Relaxed structures from a DFT study of these cases:
- a 2-atom Ta cluster on bare GaN(10-10)
- a single Ta adatom on bare GaN(10-10)
- a 3-atom Ta cluster on bare GaN(10-10)
- a 4-atom Ta cluster on bare GaN(10-10)
- a 5-atom Ta cluster on bare GaN(10-10)
- a 6-atom Ta cluster on bare GaN(10-10)

They can include metastable forms and reference structures, such as a clean host or a free molecule. Learned potentials proposed many of the starting structures, and made any amorphous part.

A slab (Ga48N48Ta4, net moment 2 μB), relaxed in rev-vdW-DF2 with the first 48 atoms held:
100
Lattice="10.8451 0 0 -4.9375 9.0948 0 0 0 27.6" pbc="T T F"
N 8.517 0.959 2
N 0.464 2.475 2
N 3.256 3.991 2
N 6.048 5.507 2
N -2.005 7.022 2
N 0.787 8.538 2
Ga 1.319 0.9 2.248
Ga 4.111 2.416 2.248
Ga 6.903 3.932 2.248
Ga -1.15 5.448 2.248
Ga 1.642 6.964 2.248
Ga 4.434 8.479 2.248
Ga 6.825 0.746 2.797
Ga -1.228 2.262 2.797
Ga 1.564 3.778 2.797
Ga 4.356 5.293 2.797
Ga -3.697 6.809 2.797
Ga -0.904 8.325 2.797
N 3.105 0.939 2.882
N 5.898 2.455 2.882
N -2.156 3.97 2.882
N 0.637 5.486 2.882
N 3.429 7.002 2.882
N -4.624 8.518 2.882
N 7.118 0.207 4.729
N -0.935 1.723 4.729
N 1.857 3.238 4.729
N 4.649 4.754 4.729
N -3.404 6.27 4.729
N -0.612 7.786 4.729
Ga -0.011 0.02 4.779
Ga 2.781 1.536 4.779
Ga 5.573 3.052 4.779
Ga -2.48 4.567 4.779
Ga 0.312 6.083 4.779
Ga 3.105 7.599 4.779
N 1.699 0.199 5.649
Ga 8.215 1.514 5.622
N 4.491 1.715 5.649
Ga 0.162 3.03 5.622
N 7.284 3.231 5.649
Ga 2.955 4.546 5.622
N -0.77 4.747 5.649
Ga 5.747 6.062 5.622
N 2.023 6.263 5.649
Ga -2.306 7.578 5.622
N 4.815 7.778 5.649
Ga 0.486 9.093 5.622
Ga 1.41 0.766 7.54
N 8.525 0.97 7.481
Ga 4.157 2.277 7.497
N 0.457 2.482 7.531
Ga 6.994 3.818 7.497
N 3.254 3.998 7.499
Ga -1.088 5.298 7.54
N 6.043 5.512 7.499
Ga 1.69 6.817 7.491
N -2.007 7.032 7.531
Ga 4.531 8.359 7.491
N 0.774 8.538 7.481
N 3.424 7.011 8.318
Ga 6.813 0.768 8.389
N 5.884 2.48 8.36
N 3.113 0.979 8.494
Ga 9.58 2.27 8.455
Ga 1.588 3.792 8.465
N 8.651 3.986 8.494
Ga 4.344 5.316 8.457
N 0.623 5.504 8.45
Ga 7.123 6.797 8.465
Ga -0.891 8.361 8.455
N -4.632 8.539 8.45
Ga 5.531 3.129 10.106
Ga 3.098 7.611 10.093
N 7.126 0.191 10.159
Ga 0.076 0.047 10.316
N 4.627 4.795 10.315
Ga 0.242 6.025 10.316
Ga 2.827 1.494 10.424
N 9.874 1.702 10.369
N 1.917 3.221 10.354
Ga 8.375 4.506 10.424
N 7.423 6.21 10.354
N -0.575 7.804 10.369
Ga 0.128 3.135 10.998
Ga -2.376 7.664 10.998
N 1.999 6.381 11.092
N 4.729 7.863 11.093
N 1.72 0.186 11.261
N 4.573 1.809 11.311
N 7.16 3.214 11.311
N -0.77 4.722 11.261
Ga 8.247 1.234 11.43
Ga 0.703 8.915 11.43
Ga 3.059 4.421 11.575
Ga 5.795 5.906 11.575
Ta 5.981 2.302 12.573
Ta 2.167 6.638 12.955
Ta 4.421 7.861 12.955
Ta 7.119 0.205 13.715

A slab (Ga48N48Ta4, net moment 2 μB), relaxed in PBEsol with the first 48 atoms held:
100
Lattice="10.8451 0 0 -4.9375 9.0948 0 0 0 27.6" pbc="T T F"
N 8.517 0.959 2
N 0.464 2.475 2
N 3.256 3.991 2
N 6.048 5.507 2
N -2.005 7.022 2
N 0.787 8.538 2
Ga 1.319 0.9 2.248
Ga 4.111 2.416 2.248
Ga 6.903 3.932 2.248
Ga -1.15 5.448 2.248
Ga 1.642 6.964 2.248
Ga 4.434 8.479 2.248
Ga 6.825 0.746 2.797
Ga -1.228 2.262 2.797
Ga 1.564 3.778 2.797
Ga 4.356 5.293 2.797
Ga -3.697 6.809 2.797
Ga -0.904 8.325 2.797
N 3.105 0.939 2.882
N 5.898 2.455 2.882
N -2.156 3.97 2.882
N 0.637 5.486 2.882
N 3.429 7.002 2.882
N -4.624 8.518 2.882
N 7.118 0.207 4.729
N -0.935 1.723 4.729
N 1.857 3.238 4.729
N 4.649 4.754 4.729
N -3.404 6.27 4.729
N -0.612 7.786 4.729
Ga -0.011 0.02 4.779
Ga 2.781 1.536 4.779
Ga 5.573 3.052 4.779
Ga -2.48 4.567 4.779
Ga 0.312 6.083 4.779
Ga 3.105 7.599 4.779
N 1.699 0.199 5.649
Ga 8.215 1.514 5.622
N 4.491 1.715 5.649
Ga 0.162 3.03 5.622
N 7.284 3.231 5.649
Ga 2.955 4.546 5.622
N -0.77 4.747 5.649
Ga 5.747 6.062 5.622
N 2.023 6.263 5.649
Ga -2.306 7.578 5.622
N 4.815 7.778 5.649
Ga 0.486 9.093 5.622
Ga 1.39 0.762 7.507
N 8.522 0.964 7.495
Ga 4.188 2.281 7.507
N 0.462 2.475 7.469
Ga 6.979 3.789 7.515
N 3.257 3.993 7.469
Ga -1.078 5.306 7.499
N 6.041 5.505 7.495
Ga 1.722 6.826 7.499
N -2.009 7.019 7.482
Ga 4.513 8.338 7.515
N 0.792 8.54 7.482
Ga -0.922 8.358 8.349
Ga 6.809 0.779 8.367
N 3.094 0.959 8.393
Ga -1.216 2.292 8.392
N 5.881 2.482 8.424
Ga 1.551 3.802 8.366
N -2.16 3.999 8.421
Ga 4.325 5.299 8.392
N 0.621 5.514 8.396
Ga 7.129 6.841 8.366
N 3.407 7.021 8.421
N -4.638 8.546 8.424
N 1.866 3.222 10.161
N -0.599 7.761 10.232
N 7.125 0.177 10.276
Ga 2.791 1.517 10.292
N -0.906 1.707 10.267
Ga 8.362 4.518 10.31
N 4.646 4.721 10.267
Ga 0.331 6.049 10.258
N -3.383 6.248 10.276
Ga 3.148 7.575 10.309
Ga 5.59 3.02 10.356
Ga -4.931 9.083 10.356
Ga 5.335 0.13 10.943
Ga 8.156 1.655 10.89
Ga 5.66 6.188 10.89
Ga -2.369 7.724 10.942
N 1.705 0.224 11.177
N 4.468 1.724 11.177
Ga 0.231 2.983 11.201
N 7.289 3.231 11.174
Ga 2.957 4.462 11.202
N -0.776 4.758 11.161
N 2.017 6.275 11.161
N 4.812 7.774 11.174
Ta -0.348 4.713 13.149
Ta 1.822 5.891 13.149
Ta 1.883 3.191 13.353
Ta 1.21 4.433 15.319

A slab (Ga48N48Ta4, net moment 2 μB), relaxed in rev-vdW-DF2 with the first 48 atoms held:
100
Lattice="10.8451 0 0 -4.9375 9.0948 0 0 0 27.6" pbc="T T F"
N 8.517 0.959 2
N 0.464 2.475 2
N 3.256 3.991 2
N 6.048 5.507 2
N -2.005 7.022 2
N 0.787 8.538 2
Ga 1.319 0.9 2.248
Ga 4.111 2.416 2.248
Ga 6.903 3.932 2.248
Ga -1.15 5.448 2.248
Ga 1.642 6.964 2.248
Ga 4.434 8.479 2.248
Ga 6.825 0.746 2.797
Ga -1.228 2.262 2.797
Ga 1.564 3.778 2.797
Ga 4.356 5.293 2.797
Ga -3.697 6.809 2.797
Ga -0.904 8.325 2.797
N 3.105 0.939 2.882
N 5.898 2.455 2.882
N -2.156 3.97 2.882
N 0.637 5.486 2.882
N 3.429 7.002 2.882
N -4.624 8.518 2.882
N 7.118 0.207 4.729
N -0.935 1.723 4.729
N 1.857 3.238 4.729
N 4.649 4.754 4.729
N -3.404 6.27 4.729
N -0.612 7.786 4.729
Ga -0.011 0.02 4.779
Ga 2.781 1.536 4.779
Ga 5.573 3.052 4.779
Ga -2.48 4.567 4.779
Ga 0.312 6.083 4.779
Ga 3.105 7.599 4.779
N 1.699 0.199 5.649
Ga 8.215 1.514 5.622
N 4.491 1.715 5.649
Ga 0.162 3.03 5.622
N 7.284 3.231 5.649
Ga 2.955 4.546 5.622
N -0.77 4.747 5.649
Ga 5.747 6.062 5.622
N 2.023 6.263 5.649
Ga -2.306 7.578 5.622
N 4.815 7.778 5.649
Ga 0.486 9.093 5.622
Ga 1.391 0.757 7.526
N 8.521 0.964 7.51
Ga 4.191 2.277 7.526
N 0.461 2.475 7.484
Ga 6.981 3.786 7.535
N 3.257 3.993 7.484
Ga -1.077 5.302 7.517
N 6.042 5.506 7.51
Ga 1.725 6.823 7.517
N -2.009 7.019 7.497
Ga 4.515 8.334 7.535
N 0.793 8.54 7.497
Ga 6.81 0.774 8.403
N 3.095 0.959 8.427
Ga -1.214 2.286 8.426
Ga 1.555 3.795 8.4
Ga 4.329 5.295 8.426
N 0.623 5.512 8.428
Ga -3.712 6.837 8.402
Ga -0.919 8.352 8.385
N 5.882 2.481 8.463
N -2.159 3.998 8.46
N 3.408 7.02 8.46
N -4.638 8.545 8.464
N 1.865 3.223 10.21
N 7.125 0.176 10.323
Ga 2.795 1.51 10.337
N -0.905 1.708 10.315
N 4.646 4.721 10.315
Ga 0.333 6.045 10.297
N -3.382 6.247 10.323
N -0.599 7.762 10.277
Ga 5.595 3.015 10.412
Ga 8.368 4.516 10.363
Ga 3.147 7.569 10.363
Ga 5.915 9.078 10.412
Ga 5.34 0.116 11.041
Ga 8.162 1.645 10.98
Ga 5.666 6.178 10.98
Ga -2.36 7.712 11.04
N -0.772 4.766 11.236
N 2.008 6.275 11.235
N 1.706 0.226 11.25
N 4.466 1.724 11.25
Ga 0.237 2.974 11.273
N 7.292 3.234 11.253
Ga 2.961 4.453 11.273
N 4.808 7.773 11.253
Ta -0.358 4.715 13.236
Ta 1.826 5.901 13.236
Ta 1.884 3.189 13.453
Ta 1.207 4.438 15.43

A slab (Ga48N48Ta5, net moment 2 μB), relaxed in r2SCAN+rVV10 with the first 48 atoms held:
101
Lattice="10.8451 0 0 -4.9375 9.0948 0 0 0 27.6" pbc="T T F"
N 8.517 0.959 2
N 0.464 2.475 2
N 3.256 3.991 2
N 6.048 5.507 2
N -2.005 7.022 2
N 0.787 8.538 2
Ga 1.319 0.9 2.248
Ga 4.111 2.416 2.248
Ga 6.903 3.932 2.248
Ga -1.15 5.448 2.248
Ga 1.642 6.964 2.248
Ga 4.434 8.479 2.248
Ga 6.825 0.746 2.797
Ga -1.228 2.262 2.797
Ga 1.564 3.778 2.797
Ga 4.356 5.293 2.797
Ga -3.697 6.809 2.797
Ga -0.904 8.325 2.797
N 3.105 0.939 2.882
N 5.898 2.455 2.882
N -2.156 3.97 2.882
N 0.637 5.486 2.882
N 3.429 7.002 2.882
N -4.624 8.518 2.882
N 7.118 0.207 4.729
N -0.935 1.723 4.729
N 1.857 3.238 4.729
N 4.649 4.754 4.729
N -3.404 6.27 4.729
N -0.612 7.786 4.729
Ga -0.011 0.02 4.779
Ga 2.781 1.536 4.779
Ga 5.573 3.052 4.779
Ga -2.48 4.567 4.779
Ga 0.312 6.083 4.779
Ga 3.105 7.599 4.779
N 1.699 0.199 5.649
Ga 8.215 1.514 5.622
N 4.491 1.715 5.649
Ga 0.162 3.03 5.622
N 7.284 3.231 5.649
Ga 2.955 4.546 5.622
N -0.77 4.747 5.649
Ga 5.747 6.062 5.622
N 2.023 6.263 5.649
Ga -2.306 7.578 5.622
N 4.815 7.778 5.649
Ga 0.486 9.093 5.622
Ga 1.383 0.761 7.481
N 8.512 0.967 7.505
Ga 4.193 2.287 7.481
N 0.456 2.471 7.46
Ga 6.974 3.796 7.502
N 3.263 3.995 7.46
Ga -1.095 5.317 7.481
N 6.044 5.515 7.506
Ga 1.721 6.846 7.481
N -2.002 7.032 7.485
Ga 4.51 8.345 7.502
N 0.778 8.541 7.485
N 3.103 0.942 8.33
Ga 1.545 3.812 8.339
N 0.62 5.517 8.338
Ga 6.789 0.75 8.409
Ga -1.215 2.294 8.4
N 5.878 2.474 8.412
N -2.166 3.997 8.407
Ga 4.322 5.3 8.4
Ga -3.68 6.842 8.409
N 3.412 7.025 8.407
Ga -0.911 8.336 8.442
N -4.63 8.545 8.412
Ga 2.79 1.52 10.119
N 1.872 3.21 10.096
Ga 0.313 6.082 10.152
N 7.099 0.179 10.285
N -0.887 1.712 10.284
Ga 5.633 3.039 10.28
Ga 8.325 4.527 10.271
N 4.632 4.708 10.284
N -3.37 6.271 10.285
Ga 3.16 7.61 10.271
N -0.606 7.775 10.28
Ga 5.874 9.057 10.28
Ga 8.164 1.622 10.891
Ga 5.685 6.163 10.891
N -0.736 4.706 11.033
N 2.038 6.212 11.033
N 1.713 0.252 11.1
N 4.44 1.732 11.1
N 7.298 3.212 11.162
N 4.823 7.756 11.162
Ga 0.342 2.909 11.274
Ga 2.958 4.33 11.274
Ga -2.192 7.45 11.469
Ga 0.53 8.928 11.469
Ta -0.528 4.976 12.918
Ta 1.698 6.184 12.918
Ta 1.796 0.718 12.968
Ta 4.003 1.916 12.969
Ta 1.734 3.464 13.58

A slab (Ga48N48Ta5, net moment 2 μB), relaxed in r2SCAN+rVV10 with the first 48 atoms held:
101
Lattice="10.8451 0 0 -4.9375 9.0948 0 0 0 27.6" pbc="T T F"
N 8.517 0.959 2
N 0.464 2.475 2
N 3.256 3.991 2
N 6.048 5.507 2
N -2.005 7.022 2
N 0.787 8.538 2
Ga 1.319 0.9 2.248
Ga 4.111 2.416 2.248
Ga 6.903 3.932 2.248
Ga -1.15 5.448 2.248
Ga 1.642 6.964 2.248
Ga 4.434 8.479 2.248
Ga 6.825 0.746 2.797
Ga -1.228 2.262 2.797
Ga 1.564 3.778 2.797
Ga 4.356 5.293 2.797
Ga -3.697 6.809 2.797
Ga -0.904 8.325 2.797
N 3.105 0.939 2.882
N 5.898 2.455 2.882
N -2.156 3.97 2.882
N 0.637 5.486 2.882
N 3.429 7.002 2.882
N -4.624 8.518 2.882
N 7.118 0.207 4.729
N -0.935 1.723 4.729
N 1.857 3.238 4.729
N 4.649 4.754 4.729
N -3.404 6.27 4.729
N -0.612 7.786 4.729
Ga -0.011 0.02 4.779
Ga 2.781 1.536 4.779
Ga 5.573 3.052 4.779
Ga -2.48 4.567 4.779
Ga 0.312 6.083 4.779
Ga 3.105 7.599 4.779
N 1.699 0.199 5.649
Ga 8.215 1.514 5.622
N 4.491 1.715 5.649
Ga 0.162 3.03 5.622
N 7.284 3.231 5.649
Ga 2.955 4.546 5.622
N -0.77 4.747 5.649
Ga 5.747 6.062 5.622
N 2.023 6.263 5.649
Ga -2.306 7.578 5.622
N 4.815 7.778 5.649
Ga 0.486 9.093 5.622
Ga 1.398 0.783 7.481
N 8.519 0.968 7.485
Ga 4.186 2.282 7.503
N 0.455 2.478 7.485
Ga 6.967 3.792 7.481
N 3.251 3.998 7.505
Ga -1.068 5.318 7.481
N 6.04 5.503 7.46
Ga 1.713 6.827 7.503
N -1.997 7.027 7.46
Ga 4.489 8.349 7.481
N 0.783 8.546 7.506
N -2.157 3.973 8.329
Ga -3.716 6.845 8.337
N -4.641 8.55 8.338
Ga 6.842 0.778 8.409
N 3.088 0.962 8.407
Ga -1.234 2.272 8.442
N 5.892 2.482 8.412
Ga 1.528 3.781 8.409
Ga 4.369 5.326 8.4
N 0.617 5.506 8.412
N 3.419 7.029 8.407
Ga -0.939 8.332 8.4
Ga -2.472 4.554 10.116
N -3.389 6.243 10.093
Ga -0.01 0.019 10.153
N 7.151 0.208 10.286
Ga 2.836 1.546 10.271
N -0.93 1.712 10.28
Ga 5.55 2.994 10.279
N 1.838 3.211 10.286
N 4.697 4.743 10.283
Ga 0.373 6.071 10.279
Ga 3.066 7.559 10.271
N -0.629 7.739 10.284
Ga 5.361 0.1 10.892
Ga 2.903 4.653 10.891
N 1.714 0.15 11.034
N 4.848 7.738 11.034
N 7.297 3.286 11.097
N -0.823 4.766 11.097
N 4.499 1.693 11.161
N 2.037 6.244 11.161
Ga 5.926 5.942 11.272
Ga -2.304 7.362 11.272
Ga 8.331 1.388 11.469
Ga 0.206 2.865 11.468
Ta 1.378 0.116 12.923
Ta 5.061 8.005 12.922
Ta 7.384 3.743 12.965
Ta -1.254 4.941 12.965
Ta 7.318 6.494 13.578

A slab (Ga48N48Ta5, net moment 1 μB), relaxed in r2SCAN+rVV10 with the first 48 atoms held:
101
Lattice="10.8451 0 0 -4.9375 9.0948 0 0 0 27.6" pbc="T T F"
N 8.517 0.959 2
N 0.464 2.475 2
N 3.256 3.991 2
N 6.048 5.507 2
N -2.005 7.022 2
N 0.787 8.538 2
Ga 1.319 0.9 2.248
Ga 4.111 2.416 2.248
Ga 6.903 3.932 2.248
Ga -1.15 5.448 2.248
Ga 1.642 6.964 2.248
Ga 4.434 8.479 2.248
Ga 6.825 0.746 2.797
Ga -1.228 2.262 2.797
Ga 1.564 3.778 2.797
Ga 4.356 5.293 2.797
Ga -3.697 6.809 2.797
Ga -0.904 8.325 2.797
N 3.105 0.939 2.882
N 5.898 2.455 2.882
N -2.156 3.97 2.882
N 0.637 5.486 2.882
N 3.429 7.002 2.882
N -4.624 8.518 2.882
N 7.118 0.207 4.729
N -0.935 1.723 4.729
N 1.857 3.238 4.729
N 4.649 4.754 4.729
N -3.404 6.27 4.729
N -0.612 7.786 4.729
Ga -0.011 0.02 4.779
Ga 2.781 1.536 4.779
Ga 5.573 3.052 4.779
Ga -2.48 4.567 4.779
Ga 0.312 6.083 4.779
Ga 3.105 7.599 4.779
N 1.699 0.199 5.649
Ga 8.215 1.514 5.622
N 4.491 1.715 5.649
Ga 0.162 3.03 5.622
N 7.284 3.231 5.649
Ga 2.955 4.546 5.622
N -0.77 4.747 5.649
Ga 5.747 6.062 5.622
N 2.023 6.263 5.649
Ga -2.306 7.578 5.622
N 4.815 7.778 5.649
Ga 0.486 9.093 5.622
Ga 1.407 0.794 7.476
N 8.51 0.971 7.478
Ga 4.205 2.288 7.516
N 0.457 2.487 7.478
Ga 6.958 3.788 7.476
N 3.25 3.996 7.508
Ga -1.06 5.323 7.476
N 6.043 5.5 7.465
Ga 1.699 6.815 7.516
N -1.997 7.024 7.465
Ga 4.476 8.348 7.476
N 0.786 8.546 7.508
N -2.16 3.979 8.332
Ga -3.728 6.867 8.318
N -4.643 8.551 8.291
Ga 6.841 0.784 8.418
N 3.105 0.961 8.392
Ga -1.23 2.266 8.429
Ga 1.524 3.785 8.418
Ga 4.369 5.317 8.404
N 3.41 7.014 8.392
Ga -0.931 8.327 8.404
N 5.911 2.5 8.458
N 0.591 5.5 8.458
Ga -2.536 4.672 10.03
N -3.435 6.327 10.122
Ga -4.934 9.089 10.111
N -0.91 1.677 10.211
N 7.147 0.199 10.285
Ga 2.871 1.554 10.254
N 1.847 3.21 10.285
N 4.704 4.742 10.298
Ga 3.041 7.534 10.254
N -0.632 7.733 10.298
Ga 5.623 3.024 10.367
Ga 0.309 6.027 10.367
Ga 5.365 0.099 10.901
Ga 2.903 4.649 10.901
N 1.705 0.222 10.994
N 4.793 7.786 10.994
N 4.531 1.704 11.159
Ga 5.811 6.066 11.249
N 2.011 6.223 11.159
Ga -2.345 7.526 11.25
N 7.358 3.403 11.259
N -0.954 4.778 11.259
Ga 8.442 1.208 11.464
Ga 0.296 2.673 11.463
Ta -2.067 3.808 12.446
Ta 1.349 0.138 12.968
Ta 5.057 8.038 12.968
Ta -3.516 6.477 13.489
Ta -4.322 7.961 15.264

A slab (Ga48N48Ta5, net moment 1 μB), relaxed in r2SCAN+rVV10 with the first 48 atoms held:
101
Lattice="10.8451 0 0 -4.9375 9.0948 0 0 0 27.6" pbc="T T F"
N 8.517 0.959 2
N 0.464 2.475 2
N 3.256 3.991 2
N 6.048 5.507 2
N -2.005 7.022 2
N 0.787 8.538 2
Ga 1.319 0.9 2.248
Ga 4.111 2.416 2.248
Ga 6.903 3.932 2.248
Ga -1.15 5.448 2.248
Ga 1.642 6.964 2.248
Ga 4.434 8.479 2.248
Ga 6.825 0.746 2.797
Ga -1.228 2.262 2.797
Ga 1.564 3.778 2.797
Ga 4.356 5.293 2.797
Ga -3.697 6.809 2.797
Ga -0.904 8.325 2.797
N 3.105 0.939 2.882
N 5.898 2.455 2.882
N -2.156 3.97 2.882
N 0.637 5.486 2.882
N 3.429 7.002 2.882
N -4.624 8.518 2.882
N 7.118 0.207 4.729
N -0.935 1.723 4.729
N 1.857 3.238 4.729
N 4.649 4.754 4.729
N -3.404 6.27 4.729
N -0.612 7.786 4.729
Ga -0.011 0.02 4.779
Ga 2.781 1.536 4.779
Ga 5.573 3.052 4.779
Ga -2.48 4.567 4.779
Ga 0.312 6.083 4.779
Ga 3.105 7.599 4.779
N 1.699 0.199 5.649
Ga 8.215 1.514 5.622
N 4.491 1.715 5.649
Ga 0.162 3.03 5.622
N 7.284 3.231 5.649
Ga 2.955 4.546 5.622
N -0.77 4.747 5.649
Ga 5.747 6.062 5.622
N 2.023 6.263 5.649
Ga -2.306 7.578 5.622
N 4.815 7.778 5.649
Ga 0.486 9.093 5.622
Ga 1.394 0.765 7.502
N 8.53 0.951 7.461
Ga 4.176 2.282 7.514
N 0.463 2.472 7.502
Ga 6.961 3.821 7.484
N 3.273 3.999 7.501
Ga -1.094 5.305 7.485
N 6.044 5.534 7.491
Ga 1.708 6.843 7.453
N -2.013 7.026 7.487
Ga 4.533 8.341 7.486
N 0.76 8.548 7.47
Ga 6.787 0.843 8.293
N 0.649 5.484 8.323
N 3.429 6.993 8.314
Ga 9.582 2.268 8.4
N 5.863 2.528 8.391
Ga 1.592 3.783 8.393
N 8.676 3.97 8.355
Ga -0.947 8.347 8.41
N -4.621 8.547 8.448
N 3.062 0.969 8.46
Ga 4.384 5.289 8.472
Ga -3.69 6.808 8.458
Ga 3.06 7.634 10.05
N 7.125 0.235 10.06
Ga 0.338 6.009 10.121
Ga 8.296 4.374 10.239
N 7.45 6.144 10.238
N -0.591 7.708 10.231
Ga 0.018 0.091 10.254
Ga 2.792 1.539 10.339
N 9.892 1.751 10.307
Ga 5.64 3.06 10.335
N 1.881 3.281 10.329
N 4.695 4.79 10.368
Ga 0.067 3.217 10.942
N 1.979 6.393 11.03
N 4.686 7.882 11.001
Ta 5.513 0.009 11.141
N 4.548 1.631 11.054
N -0.836 4.849 11.08
N 7.306 3.121 11.178
N 1.635 0.3 11.346
Ga 3.035 4.578 11.385
Ga 5.89 6.071 11.424
Ga -1.948 6.792 11.403
Ga 8.159 1.449 11.451
Ta 4.385 8.043 12.844
Ta -3.32 8.413 12.917
Ta 2.038 6.65 12.958
Ga -0.643 8.006 13.635
Ta 1.851 9.078 13.579

A slab (Ga48N48Ta5, net moment 2 μB), relaxed in PBEsol with the first 48 atoms held:
101
Lattice="10.8451 0 0 -4.9375 9.0948 0 0 0 27.6" pbc="T T F"
N 8.517 0.959 2
N 0.464 2.475 2
N 3.256 3.991 2
N 6.048 5.507 2
N -2.005 7.022 2
N 0.787 8.538 2
Ga 1.319 0.9 2.248
Ga 4.111 2.416 2.248
Ga 6.903 3.932 2.248
Ga -1.15 5.448 2.248
Ga 1.642 6.964 2.248
Ga 4.434 8.479 2.248
Ga 6.825 0.746 2.797
Ga -1.228 2.262 2.797
Ga 1.564 3.778 2.797
Ga 4.356 5.293 2.797
Ga -3.697 6.809 2.797
Ga -0.904 8.325 2.797
N 3.105 0.939 2.882
N 5.898 2.455 2.882
N -2.156 3.97 2.882
N 0.637 5.486 2.882
N 3.429 7.002 2.882
N -4.624 8.518 2.882
N 7.118 0.207 4.729
N -0.935 1.723 4.729
N 1.857 3.238 4.729
N 4.649 4.754 4.729
N -3.404 6.27 4.729
N -0.612 7.786 4.729
Ga -0.011 0.02 4.779
Ga 2.781 1.536 4.779
Ga 5.573 3.052 4.779
Ga -2.48 4.567 4.779
Ga 0.312 6.083 4.779
Ga 3.105 7.599 4.779
N 1.699 0.199 5.649
Ga 8.215 1.514 5.622
N 4.491 1.715 5.649
Ga 0.162 3.03 5.622
N 7.284 3.231 5.649
Ga 2.955 4.546 5.622
N -0.77 4.747 5.649
Ga 5.747 6.062 5.622
N 2.023 6.263 5.649
Ga -2.306 7.578 5.622
N 4.815 7.778 5.649
Ga 0.486 9.093 5.622
Ga 1.382 0.76 7.484
N 8.512 0.967 7.51
Ga 4.194 2.287 7.484
N 0.455 2.472 7.463
Ga 6.974 3.795 7.508
N 3.264 3.997 7.464
Ga -1.096 5.318 7.486
N 6.044 5.515 7.51
Ga 1.722 6.848 7.485
N -2.003 7.033 7.489
Ga 4.511 8.345 7.508
N 0.778 8.543 7.489
N 3.104 0.941 8.332
Ga 1.544 3.814 8.342
N 0.619 5.519 8.345
Ga 6.79 0.748 8.42
Ga -1.215 2.294 8.409
N 5.877 2.473 8.422
N -2.166 3.998 8.416
Ga 4.322 5.3 8.409
Ga -3.68 6.84 8.42
N 3.412 7.026 8.416
N -4.629 8.546 8.422
Ga -0.91 8.335 8.451
Ga 2.788 1.524 10.122
N 1.87 3.214 10.103
Ga 0.314 6.081 10.165
N 7.094 0.179 10.302
N -0.884 1.711 10.295
Ga 5.636 3.037 10.294
Ga 8.322 4.527 10.283
N 4.631 4.705 10.295
N -3.367 6.275 10.302
Ga 3.162 7.614 10.283
N -0.606 7.775 10.292
Ga 5.875 9.055 10.294
Ga 8.163 1.624 10.899
Ga 5.684 6.165 10.899
N -0.735 4.702 11.043
N 2.042 6.209 11.043
N 1.718 0.265 11.117
N 4.427 1.735 11.117
N 7.296 3.214 11.183
N 4.822 7.758 11.183
Ga 0.348 2.9 11.289
Ga 2.963 4.319 11.289
Ga -2.178 7.443 11.504
Ga 0.529 8.913 11.503
Ta -0.527 4.972 12.921
Ta 1.702 6.182 12.921
Ta 1.786 0.734 12.974
Ta 3.996 1.933 12.974
Ta 1.729 3.474 13.567

A slab (Ga48N48Ta5, net moment 2 μB), relaxed in rev-vdW-DF2 with the first 48 atoms held:
101
Lattice="10.8451 0 0 -4.9375 9.0948 0 0 0 27.6" pbc="T T F"
N 8.517 0.959 2
N 0.464 2.475 2
N 3.256 3.991 2
N 6.048 5.507 2
N -2.005 7.022 2
N 0.787 8.538 2
Ga 1.319 0.9 2.248
Ga 4.111 2.416 2.248
Ga 6.903 3.932 2.248
Ga -1.15 5.448 2.248
Ga 1.642 6.964 2.248
Ga 4.434 8.479 2.248
Ga 6.825 0.746 2.797
Ga -1.228 2.262 2.797
Ga 1.564 3.778 2.797
Ga 4.356 5.293 2.797
Ga -3.697 6.809 2.797
Ga -0.904 8.325 2.797
N 3.105 0.939 2.882
N 5.898 2.455 2.882
N -2.156 3.97 2.882
N 0.637 5.486 2.882
N 3.429 7.002 2.882
N -4.624 8.518 2.882
N 7.118 0.207 4.729
N -0.935 1.723 4.729
N 1.857 3.238 4.729
N 4.649 4.754 4.729
N -3.404 6.27 4.729
N -0.612 7.786 4.729
Ga -0.011 0.02 4.779
Ga 2.781 1.536 4.779
Ga 5.573 3.052 4.779
Ga -2.48 4.567 4.779
Ga 0.312 6.083 4.779
Ga 3.105 7.599 4.779
N 1.699 0.199 5.649
Ga 8.215 1.514 5.622
N 4.491 1.715 5.649
Ga 0.162 3.03 5.622
N 7.284 3.231 5.649
Ga 2.955 4.546 5.622
N -0.77 4.747 5.649
Ga 5.747 6.062 5.622
N 2.023 6.263 5.649
Ga -2.306 7.578 5.622
N 4.815 7.778 5.649
Ga 0.486 9.093 5.622
Ga 1.384 0.757 7.503
N 8.512 0.968 7.524
Ga 4.196 2.283 7.503
N 0.456 2.472 7.478
Ga 6.974 3.791 7.527
N 3.263 3.996 7.478
Ga -1.095 5.314 7.501
N 6.043 5.516 7.524
Ga 1.725 6.845 7.501
N -2.004 7.034 7.504
Ga 4.514 8.343 7.528
N 0.777 8.543 7.504
N 3.103 0.943 8.37
Ga -1.212 2.289 8.443
Ga 1.549 3.805 8.381
Ga 4.325 5.295 8.443
N 0.621 5.515 8.373
Ga 6.793 0.746 8.454
N 5.875 2.474 8.462
N -2.166 3.997 8.451
Ga -3.679 6.836 8.453
N 3.413 7.025 8.451
Ga -0.908 8.331 8.487
N -4.628 8.548 8.462
Ga 2.793 1.514 10.175
N 1.87 3.215 10.158
Ga 0.315 6.08 10.197
N 7.095 0.182 10.345
N -0.881 1.716 10.344
Ga 8.322 4.525 10.33
N 4.625 4.706 10.344
N -3.371 6.276 10.345
Ga 3.164 7.612 10.33
N -0.608 7.778 10.34
Ga 5.631 3.029 10.351
Ga 5.884 9.055 10.351
Ga 8.168 1.619 10.983
Ga 5.685 6.159 10.983
N -0.736 4.717 11.114
N 2.029 6.219 11.114
N 1.719 0.274 11.21
N 4.418 1.739 11.21
N 7.293 3.219 11.258
N 4.819 7.764 11.258
Ga 0.347 2.906 11.365
Ga 2.958 4.323 11.365
Ga -2.173 7.424 11.586
Ga 0.542 8.898 11.585
Ta -0.556 5.01 13.001
Ta 1.686 6.226 13.001
Ta 1.771 0.748 13.079
Ta 3.992 1.954 13.079
Ta 1.716 3.497 13.667
